Relaxed structures from a DFT study of O on C's site at the coherent twin boundary on (111) in SiC (F-43m)

They can include metastable forms and reference structures, such as a clean host or a free molecule. Learned potentials proposed many of the starting structures, and made any amorphous part.

A guest at one site (C167OSi168), relaxed in r2SCAN:
336
Lattice="9.2414 -5.3355 0 0 10.671 0 0 0 35.2273" pbc="T T T"
C 4.621 -2.667 1.877
C 7.711 -2.691 1.878
C 3.053 0.004 1.878
C 6.161 0.001 1.878
C 1.53 2.643 1.878
C 4.62 2.668 1.877
C 7.717 2.691 1.879
C 0 5.336 1.877
C 3.081 5.336 1.878
C 6.188 5.338 1.879
C 1.525 8.024 1.878
O 9.238 5.334 2.132
Si 6.158 -3.555 2.503
Si 4.612 -0.893 2.51
Si 7.709 -0.893 2.511
Si 3.082 1.78 2.504
Si 6.161 1.788 2.511
Si 1.532 4.442 2.51
Si 4.629 4.443 2.511
Si 0 7.112 2.503
Si 3.08 7.124 2.511
Si 9.239 -3.486 2.563
Si 7.644 4.414 2.564
Si 1.6 9.746 2.563
C 6.162 -3.557 4.394
C 1.537 -0.887 4.412
C 4.62 -0.887 4.395
C 7.7 -0.89 4.396
C 0 1.776 4.412
C 3.079 1.778 4.395
C 6.162 1.779 4.396
C 1.541 4.445 4.395
C 4.622 4.448 4.396
C 7.703 4.448 4.413
C 0 7.116 4.394
C 3.079 7.114 4.396
Si 7.699 -4.445 5.039
Si 3.086 -1.782 5.026
Si 6.16 -1.776 5.025
Si 1.542 0.891 5.038
Si 4.622 0.889 5.025
Si 7.699 0.888 5.025
Si 0 3.565 5.026
Si 3.081 3.559 5.025
Si 6.154 3.554 5.027
Si 1.542 6.224 5.025
Si 4.619 6.225 5.025
Si 0 8.89 5.039
C 7.699 -4.445 6.917
C 3.081 -1.779 6.912
C 6.16 -1.778 6.91
C 1.541 0.89 6.916
C 4.62 0.89 6.91
C 7.701 0.89 6.91
C 0 3.558 6.912
C 3.08 3.557 6.91
C 6.16 3.557 6.913
C 1.54 6.225 6.91
C 4.62 6.225 6.91
C 0 8.891 6.917
Si 4.622 -2.668 7.545
Si 7.7 -2.665 7.546
Si 0 0 7.545
Si 3.082 0 7.546
Si 6.161 0 7.542
Si 1.541 2.67 7.546
Si 4.619 2.667 7.545
Si 7.7 2.666 7.546
Si 0 5.338 7.545
Si 3.08 5.336 7.542
Si 6.158 5.336 7.546
Si 1.541 8.002 7.546
C 4.621 -2.668 9.436
C 7.701 -2.667 9.437
C 0 0 9.436
C 3.081 0 9.436
C 6.161 0 9.434
C 1.54 2.669 9.436
C 4.62 2.668 9.436
C 7.7 2.668 9.437
C 0 5.336 9.436
C 3.08 5.336 9.434
C 6.16 5.335 9.437
C 1.541 8.004 9.437
Si 7.701 -4.446 10.062
Si 3.081 -1.778 10.063
Si 6.161 -1.778 10.062
Si 1.54 0.89 10.062
Si 4.621 0.889 10.062
Si 7.701 0.889 10.062
Si 0 3.558 10.063
Si 3.08 3.558 10.062
Si 6.16 3.557 10.063
Si 1.54 6.225 10.062
Si 4.62 6.225 10.062
Si 0 8.893 10.062
C 7.701 -4.446 11.948
C 3.08 -1.778 11.948
C 6.161 -1.778 11.948
C 1.54 0.89 11.948
C 4.621 0.89 11.948
C 7.701 0.89 11.948
C 0 3.558 11.948
C 3.08 3.558 11.948
C 6.16 3.557 11.948
C 1.54 6.225 11.948
C 4.62 6.225 11.948
C 0 8.893 11.948
Si 6.161 -3.557 12.576
Si 1.54 -0.889 12.576
Si 4.62 -0.889 12.576
Si 7.701 -0.889 12.576
Si 0 1.779 12.576
Si 3.08 1.779 12.576
Si 6.161 1.779 12.576
Si 1.54 4.447 12.576
Si 4.62 4.447 12.576
Si 7.701 4.447 12.576
Si 0 7.114 12.576
Si 3.08 7.114 12.576
C 6.161 -3.557 14.462
C 1.54 -0.889 14.462
C 4.62 -0.889 14.462
C 7.701 -0.889 14.462
C 0 1.779 14.462
C 3.08 1.779 14.462
C 6.161 1.779 14.462
C 1.54 4.447 14.462
C 4.62 4.447 14.462
C 7.701 4.447 14.462
C 0 7.114 14.462
C 3.08 7.114 14.462
Si 4.62 -2.667 15.09
Si 7.701 -2.667 15.09
Si 0 0 15.09
Si 3.08 0 15.09
Si 6.161 0 15.09
Si 1.54 2.668 15.09
Si 4.62 2.668 15.09
Si 7.701 2.668 15.09
Si 0 5.336 15.09
Si 3.08 5.336 15.09
Si 6.161 5.336 15.09
Si 1.54 8.004 15.09
C 4.62 -2.667 16.976
C 7.701 -2.667 16.976
C 0 0 16.976
C 3.08 0 16.976
C 6.161 0 16.976
C 1.54 2.668 16.976
C 4.62 2.668 16.976
C 7.701 2.668 16.976
C 0 5.336 16.976
C 3.08 5.336 16.976
C 6.161 5.336 16.976
C 1.54 8.004 16.976
Si 7.701 -4.446 17.604
Si 3.08 -1.778 17.604
Si 6.161 -1.778 17.604
Si 1.54 0.89 17.604
Si 4.62 0.89 17.604
Si 7.701 0.89 17.604
Si 0 3.557 17.604
Si 3.08 3.557 17.604
Si 6.161 3.557 17.604
Si 1.54 6.225 17.604
Si 4.62 6.225 17.604
Si 0 8.893 17.604
C 7.701 -4.446 19.49
C 3.08 -1.778 19.49
C 6.161 -1.778 19.49
C 1.54 0.89 19.49
C 4.621 0.89 19.49
C 7.701 0.89 19.49
C 0 3.557 19.489
C 3.08 3.557 19.49
C 6.161 3.557 19.49
C 1.54 6.225 19.49
C 4.621 6.225 19.49
C 0 8.893 19.49
Si 6.161 -3.557 20.118
Si 1.54 -0.889 20.118
Si 4.621 -0.889 20.117
Si 7.701 -0.889 20.117
Si 0 1.779 20.118
Si 3.08 1.779 20.118
Si 6.161 1.779 20.117
Si 1.54 4.447 20.117
Si 4.621 4.447 20.117
Si 7.701 4.447 20.118
Si 0 7.114 20.117
Si 3.08 7.114 20.117
C 6.161 -3.557 22.003
C 1.54 -0.889 22.004
C 4.621 -0.889 22.003
C 7.701 -0.889 22.003
C 0 1.779 22.004
C 3.08 1.779 22.003
C 6.161 1.779 22.003
C 1.54 4.447 22.003
C 4.621 4.447 22.003
C 7.701 4.447 22.004
C 0 7.114 22.003
C 3.08 7.114 22.003
Si 4.621 -2.667 22.631
Si 7.701 -2.667 22.631
Si 0 0 22.631
Si 3.08 0 22.631
Si 6.161 0 22.631
Si 1.54 2.668 22.631
Si 4.621 2.668 22.631
Si 7.701 2.668 22.631
Si 0 5.336 22.631
Si 3.08 5.336 22.631
Si 6.161 5.336 22.631
Si 1.54 8.004 22.631
C 4.62 -2.667 24.516
C 7.701 -2.667 24.516
C 0 0 24.516
C 3.08 0.001 24.516
C 6.161 0 24.516
C 1.54 2.668 24.516
C 4.621 2.668 24.516
C 7.701 2.668 24.516
C 0 5.336 24.516
C 3.08 5.336 24.516
C 6.161 5.336 24.516
C 1.54 8.004 24.516
Si 7.701 -4.446 25.149
Si 3.08 -1.778 25.149
Si 6.161 -1.778 25.149
Si 1.54 0.89 25.149
Si 4.621 0.89 25.149
Si 7.701 0.889 25.149
Si 0 3.557 25.149
Si 3.081 3.558 25.149
Si 6.161 3.558 25.149
Si 1.54 6.225 25.149
Si 4.62 6.225 25.149
Si 0 8.893 25.149
C 7.701 -4.446 27.04
C 3.08 -1.778 27.039
C 6.16 -1.777 27.04
C 1.54 0.89 27.04
C 4.621 0.89 27.04
C 7.701 0.889 27.04
C 0 3.557 27.039
C 3.081 3.558 27.04
C 6.162 3.558 27.039
C 1.54 6.224 27.04
C 4.62 6.226 27.04
C 0 8.893 27.04
Si 4.62 -2.667 27.666
Si 7.7 -2.667 27.666
Si 0 0.001 27.666
Si 3.081 0.001 27.666
Si 6.161 0.001 27.668
Si 1.541 2.668 27.666
Si 4.622 2.669 27.666
Si 7.701 2.667 27.666
Si 0 5.335 27.666
Si 3.08 5.336 27.668
Si 6.16 5.337 27.666
Si 1.54 8.003 27.666
C 4.618 -2.666 29.551
C 7.699 -2.667 29.551
C 0 0.001 29.553
C 3.082 0.002 29.551
C 6.161 0 29.555
C 1.542 2.669 29.551
C 4.623 2.67 29.551
C 7.702 2.667 29.551
C 0 5.333 29.551
C 3.08 5.336 29.555
C 6.16 5.337 29.551
C 1.54 8.002 29.551
Si 6.158 -3.555 30.176
Si 1.544 -0.891 30.175
Si 4.619 -0.889 30.183
Si 7.702 -0.89 30.183
Si 0 1.783 30.175
Si 3.084 1.781 30.176
Si 6.161 1.78 30.182
Si 1.539 4.446 30.183
Si 4.622 4.447 30.182
Si 7.698 4.445 30.175
Si 0 7.111 30.176
Si 3.08 7.116 30.183
C 6.156 -3.553 32.063
C 1.546 -0.892 32.061
C 4.621 -0.889 32.072
C 7.701 -0.888 32.072
C 0 1.786 32.061
C 3.085 1.782 32.062
C 6.161 1.779 32.072
C 1.54 4.447 32.072
C 4.62 4.447 32.072
C 7.695 4.443 32.061
C 0 7.109 32.063
C 3.081 7.114 32.072
Si 7.703 -4.447 32.674
Si 3.082 -1.779 32.694
Si 6.162 -1.776 32.697
Si 1.538 0.889 32.674
Si 4.622 0.888 32.697
Si 7.699 0.889 32.697
Si 0 3.56 32.694
Si 3.08 3.559 32.697
Si 6.159 3.556 32.694
Si 1.542 6.225 32.697
Si 4.619 6.224 32.697
Si 0 8.896 32.674
C 7.675 -4.431 34.57
C 3.078 -1.777 34.59
C 6.162 -1.777 34.589
C 1.568 0.906 34.569
C 4.62 0.889 34.589
C 7.701 0.89 34.59
C 0 3.555 34.59
C 3.08 3.558 34.589
C 6.164 3.559 34.59
C 1.541 6.226 34.589
C 4.621 6.225 34.59
C 0 8.864 34.57
Si 0.002 0.001 34.865
Si 4.626 -2.67 35.215
Si 7.696 -2.666 35.214
Si 3.083 0.004 35.213
Si 6.161 0 35.21
Si 1.544 2.669 35.213
Si 4.616 2.666 35.214
Si 7.703 2.664 35.214
Si 0 5.342 35.215
Si 3.08 5.336 35.21
Si 6.158 5.34 35.214
Si 1.538 7.999 35.214

A guest at one site (C167OSi168), relaxed in r2SCAN:
336
Lattice="9.2414 -5.3355 0 0 10.671 0 0 0 35.2273" pbc="T T T"
O 0.229 0.131 1.781
C 7.718 -2.694 1.875
C 3.092 0.007 1.871
C 6.163 -0.015 1.879
C 7.702 2.624 1.861
C 1.553 2.674 1.871
C 4.612 2.662 1.869
C -0.001 5.334 1.878
C 3.068 5.344 1.879
C 6.124 5.358 1.862
C 1.526 8.03 1.875
C 4.62 8.002 1.878
Si 6.158 -3.556 2.501
Si 1.617 -0.903 2.511
Si 4.627 -0.899 2.509
Si 7.708 -0.895 2.511
Si 3.088 1.782 2.503
Si 6.146 1.78 2.519
Si 0.027 1.852 2.511
Si 4.615 4.432 2.519
Si 1.536 4.456 2.509
Si 0 7.11 2.501
Si 3.079 7.122 2.511
Si 7.326 4.229 2.661
C 9.239 -3.582 4.365
C 4.613 -0.895 4.391
C 7.695 -0.898 4.391
C 3.076 1.775 4.391
C 6.153 1.759 4.403
C 9.234 1.778 4.389
C 1.532 4.441 4.391
C 4.6 4.448 4.403
C 7.695 4.442 4.444
C 3.07 7.113 4.391
C 6.157 7.107 4.389
C 1.518 9.792 4.365
Si 6.154 -1.782 5.021
Si 9.234 -1.783 5.006
Si 1.537 0.887 5.021
Si 4.616 0.879 5.027
Si 7.692 0.88 5.024
Si 6.135 3.542 5.016
Si 3.07 3.557 5.027
Si 9.234 3.554 5.024
Si 1.534 6.22 5.021
Si 4.608 6.221 5.024
Si 7.696 6.219 5.024
Si 3.073 8.888 5.006
C 6.152 -1.783 6.905
C 9.233 -1.79 6.897
C 1.531 0.883 6.902
C 4.609 0.883 6.91
C 7.695 0.883 6.907
C 3.07 3.55 6.91
C 6.144 3.547 6.913
C 9.235 3.551 6.905
C 1.532 6.219 6.905
C 4.613 6.222 6.907
C 7.693 6.221 6.905
C 3.066 8.89 6.897
Si 7.691 -2.674 7.538
Si 3.071 -0.005 7.539
Si 6.153 -0.004 7.537
Si 9.234 -0.007 7.536
Si 1.532 2.662 7.539
Si 4.609 2.661 7.546
Si 7.69 2.662 7.537
Si 3.073 5.33 7.537
Si 6.151 5.328 7.537
Si 9.232 5.33 7.534
Si 1.53 7.996 7.538
Si 4.612 7.999 7.536
C 7.694 -2.672 9.431
C 3.071 -0.006 9.431
C 6.153 -0.004 9.431
C 9.235 -0.007 9.429
C 1.531 2.662 9.431
C 4.611 2.662 9.437
C 7.694 2.663 9.431
C 3.073 5.33 9.431
C 6.154 5.331 9.431
C 9.234 5.331 9.428
C 1.534 7.998 9.431
C 4.612 8 9.429
Si 6.153 -1.782 10.056
Si 9.234 -1.784 10.058
Si 1.532 0.884 10.057
Si 4.613 0.884 10.058
Si 7.695 0.884 10.056
Si 3.072 3.552 10.058
Si 6.153 3.552 10.057
Si 9.234 3.552 10.056
Si 1.534 6.219 10.056
Si 4.614 6.221 10.056
Si 7.694 6.22 10.056
Si 3.073 8.888 10.058
C 6.155 -1.782 11.944
C 9.236 -1.782 11.945
C 1.535 0.885 11.944
C 4.615 0.885 11.945
C 7.696 0.885 11.944
C 3.074 3.554 11.945
C 6.156 3.553 11.945
C 9.236 3.554 11.944
C 1.534 6.221 11.944
C 4.615 6.221 11.944
C 7.696 6.221 11.944
C 3.075 8.889 11.945
Si 9.236 -3.561 12.573
Si 4.615 -0.893 12.573
Si 7.696 -0.893 12.572
Si 3.075 1.775 12.573
Si 6.156 1.775 12.572
Si 9.236 1.775 12.572
Si 1.535 4.443 12.573
Si 4.615 4.443 12.572
Si 7.696 4.443 12.572
Si 3.075 7.11 12.572
Si 6.156 7.11 12.572
Si 1.535 9.778 12.573
C 9.238 -3.56 14.461
C 4.617 -0.892 14.461
C 7.698 -0.892 14.46
C 3.077 1.776 14.461
C 6.158 1.776 14.46
C 9.238 1.776 14.46
C 1.537 4.444 14.461
C 4.617 4.444 14.46
C 7.698 4.444 14.46
C 3.077 7.111 14.46
C 6.158 7.111 14.46
C 1.537 9.779 14.461
Si 7.698 -2.67 15.088
Si 3.077 -0.002 15.088
Si 6.158 -0.002 15.088
Si 9.238 -0.002 15.088
Si 1.537 2.665 15.088
Si 4.618 2.665 15.088
Si 7.698 2.665 15.088
Si 3.077 5.333 15.088
Si 6.158 5.333 15.088
Si 9.238 5.333 15.088
Si 1.537 8.001 15.088
Si 4.618 8.001 15.088
C 7.7 -2.669 16.976
C 3.079 -0.001 16.976
C 6.16 -0.001 16.976
C 9.24 -0.001 16.976
C 1.539 2.666 16.976
C 4.619 2.666 16.976
C 7.7 2.666 16.976
C 3.079 5.334 16.976
C 6.16 5.334 16.976
C 9.24 5.334 16.976
C 1.539 8.002 16.976
C 4.619 8.002 16.976
Si 6.16 -1.78 17.604
Si 9.24 -1.78 17.604
Si 1.539 0.888 17.604
Si 4.62 0.888 17.604
Si 7.7 0.888 17.604
Si 3.079 3.556 17.604
Si 6.16 3.556 17.604
Si 9.24 3.556 17.604
Si 1.539 6.224 17.604
Si 4.62 6.224 17.604
Si 7.7 6.224 17.604
Si 3.079 8.891 17.604
C 7.702 -4.446 19.492
C 3.081 -1.779 19.492
C 6.162 -1.779 19.492
C 1.541 0.889 19.492
C 4.621 0.889 19.492
C 7.702 0.889 19.492
C 0.001 3.557 19.492
C 3.081 3.557 19.492
C 6.162 3.557 19.492
C 1.541 6.225 19.492
C 4.621 6.225 19.492
C 0.001 8.892 19.492
Si 6.162 -3.557 20.12
Si 1.541 -0.889 20.119
Si 4.622 -0.889 20.12
Si 7.702 -0.889 20.119
Si 0.001 1.779 20.119
Si 3.081 1.779 20.12
Si 6.162 1.779 20.119
Si 1.541 4.446 20.12
Si 4.622 4.446 20.119
Si 7.702 4.446 20.119
Si 0.001 7.114 20.12
Si 3.082 7.114 20.119
C 6.164 -3.556 22.008
C 1.543 -0.888 22.007
C 4.624 -0.888 22.008
C 7.704 -0.888 22.007
C 0.003 1.78 22.007
C 3.083 1.78 22.008
C 6.164 1.78 22.007
C 1.543 4.447 22.008
C 4.624 4.447 22.007
C 7.704 4.447 22.007
C 0.003 7.115 22.008
C 3.083 7.115 22.007
Si 4.624 -2.666 22.635
Si 7.704 -2.666 22.635
Si 0.003 0.001 22.635
Si 3.084 0.001 22.635
Si 6.164 0.001 22.635
Si 1.543 2.669 22.635
Si 4.624 2.669 22.635
Si 7.704 2.669 22.635
Si 0.003 5.337 22.635
Si 3.084 5.337 22.635
Si 6.164 5.337 22.635
Si 1.543 8.005 22.635
C 4.626 -2.665 24.522
C 7.706 -2.665 24.522
C 0.005 0.002 24.522
C 3.085 0.002 24.522
C 6.166 0.002 24.522
C 1.545 2.67 24.522
C 4.626 2.67 24.522
C 7.706 2.67 24.522
C 0.005 5.338 24.522
C 3.085 5.338 24.522
C 6.166 5.338 24.522
C 1.545 8.006 24.522
Si 7.707 -4.444 25.155
Si 3.086 -1.776 25.155
Si 6.166 -1.776 25.155
Si 1.545 0.892 25.155
Si 4.626 0.892 25.154
Si 7.706 0.892 25.155
Si 0.005 3.56 25.155
Si 3.086 3.56 25.154
Si 6.166 3.56 25.154
Si 1.545 6.227 25.155
Si 4.626 6.227 25.155
Si 0.005 8.895 25.155
C 7.709 -4.443 27.048
C 3.088 -1.775 27.048
C 6.168 -1.775 27.048
C 1.547 0.893 27.048
C 4.628 0.893 27.047
C 7.708 0.893 27.048
C 0.007 3.561 27.048
C 3.087 3.561 27.047
C 6.168 3.561 27.047
C 1.547 6.228 27.048
C 4.628 6.228 27.048
C 0.007 8.896 27.048
Si 4.629 -2.665 27.675
Si 7.708 -2.664 27.674
Si 0.007 0.004 27.674
Si 3.088 0.004 27.673
Si 6.168 0.004 27.674
Si 1.548 2.672 27.673
Si 4.628 2.672 27.672
Si 7.709 2.672 27.674
Si 0.007 5.341 27.675
Si 3.088 5.339 27.674
Si 6.169 5.34 27.674
Si 1.547 8.007 27.674
C 4.632 -2.665 29.563
C 7.71 -2.663 29.561
C 0.009 0.005 29.562
C 3.09 0.004 29.561
C 6.17 0.005 29.561
C 1.549 2.673 29.561
C 4.63 2.673 29.559
C 7.711 2.673 29.561
C 0.009 5.343 29.563
C 3.09 5.34 29.561
C 6.171 5.34 29.561
C 1.549 8.008 29.561
Si 6.173 -3.554 30.192
Si 1.55 -0.885 30.188
Si 4.63 -0.886 30.189
Si 7.711 -0.884 30.189
Si 0.009 1.785 30.188
Si 3.091 1.784 30.186
Si 6.17 1.784 30.188
Si 1.549 4.452 30.189
Si 4.631 4.451 30.188
Si 7.71 4.451 30.189
Si 0.009 7.122 30.192
Si 3.09 7.119 30.189
C 6.176 -3.555 32.085
C 1.552 -0.883 32.078
C 4.632 -0.886 32.076
C 7.712 -0.883 32.076
C 0.012 1.785 32.078
C 3.094 1.786 32.073
C 6.172 1.785 32.075
C 1.55 4.454 32.076
C 4.632 4.451 32.075
C 7.711 4.451 32.08
C 0.01 7.126 32.085
C 3.091 7.119 32.076
Si 7.721 -4.447 32.708
Si 3.093 -1.775 32.702
Si 6.173 -1.773 32.705
Si 1.555 0.897 32.693
Si 4.635 0.893 32.701
Si 7.708 0.894 32.704
Si 0.01 3.565 32.702
Si 3.091 3.567 32.701
Si 6.169 3.561 32.704
Si 1.552 6.232 32.705
Si 4.629 6.228 32.704
Si 0.01 8.909 32.708
C 7.727 -4.45 34.618
C 3.091 -1.774 34.592
C 6.173 -1.777 34.592
C 1.565 0.903 34.586
C 4.635 0.893 34.587
C 7.709 0.895 34.588
C 0.009 3.563 34.592
C 3.092 3.567 34.587
C 6.172 3.563 34.595
C 1.548 6.233 34.592
C 4.63 6.228 34.588
C 0.011 8.916 34.618
Si 0.04 0.022 35.148
Si 4.635 -2.669 35.22
Si 7.708 -2.663 35.218
Si 3.103 0.006 35.211
Si 6.171 0.003 35.219
Si 1.558 2.684 35.211
Si 4.624 2.669 35.217
Si 7.71 2.667 35.219
Si 0.006 5.348 35.221
Si 3.088 5.342 35.219
Si 6.165 5.343 35.219
Si 1.549 8.006 35.218
